Computed properties of BeZnHg3Te5 (P1)

This crystal was derived from BeCd4Te5 (I-4; itself a constructed crystal) by replacing Cd by Zn, then replacing 75% of the Zn by Hg in an ordered pattern.

VASP relaxed the cell in HSE06, with PBE PAW potentials (Be, Zn, Te_GW, Hg), a 450 eV cutoff, Gaussian smearing of 0.02 eV, 25% exact exchange screened at 0.2 1/Å, and energies, forces and stresses corrected to twice the k-points along each axis by r2SCAN's change. A copy was also relaxed with r2SCAN (VASP) and the machine-learned potential SevenNet-l3i5.

Computing times, on virtual CPUs of a shared Intel Xeon server
Method | k-points | One run
HSE06 (VASP) | 2×2×2 | 4.5 min on 6 CPUs
r2SCAN (VASP) | 5×5×5 | 5.6 min on 16 CPUs
OFR2 (VASP) | 5×5×5 | 4.1 min on 8 CPUs
HSEsol (VASP) | 3×3×3 | 7.8 min on 16 CPUs
SevenNet-l3i5 | n/a | under 1 s on 1 CPU
One run is the wall time to compute the 10-atom cell from scratch, at fixed geometry with those k-points, plus any analysis of its bands, orbitals and charges, which differs between methods. Semilocal runs correct the energies, forces and stresses of HSE06 (VASP) for a coarse k-mesh, and a single run's time leaves them out.

Spin-orbit coupling is left out of the properties listed below, though the crystal holds Hg and Te. The HSE06 k-mesh is coarse, which can put its gap about 0.1 eV off.

The crystal is triclinic (P1). Its primitive cell in POSCAR format:
BeZnHg3Te5
1.0
-4.9561 5.0006 3.1463
4.9564 -4.9997 3.1454
4.9129 4.9565 -3.1449
Be Hg Zn Te
1 3 1 5
Direct
0.0023 0.9983 0.9982
0.6042 0.7901 0.3956
0.7897 0.4014 0.1939
0.207 0.6033 0.8066
0.3996 0.2099 0.6054
0.7304 0.2425 0.5039
0.3116 0.0456 0.8915
0.5915 0.6721 0.7282
0.1291 0.3997 0.0938
0.9846 0.8872 0.2828

At 0 K, SevenNet-l3i5 finds no imaginary vibration in a supercell of 80 atoms.

Method | Band gap (eV) | Formation energy (eV/atom) | Volume per atom (Å³) | Bulk modulus (GPa)
HSE06 | 1.09 | −0.373 | 30.91 | n/a
r2SCAN | 0.65 | −0.309 | 30.99 | n/a
SevenNet-l3i5 | n/a | −0.265 | 32.19 | 40

In HSE06 the gap is direct; the valence edge is mainly Te p; the conduction edge is mainly Te s and Hg s. Local-orbital LDA in the program GPAW disagrees on the band gap, giving 0.14 eV. PBEsol in the program VASP disagrees on the band gap, giving 0.30 eV.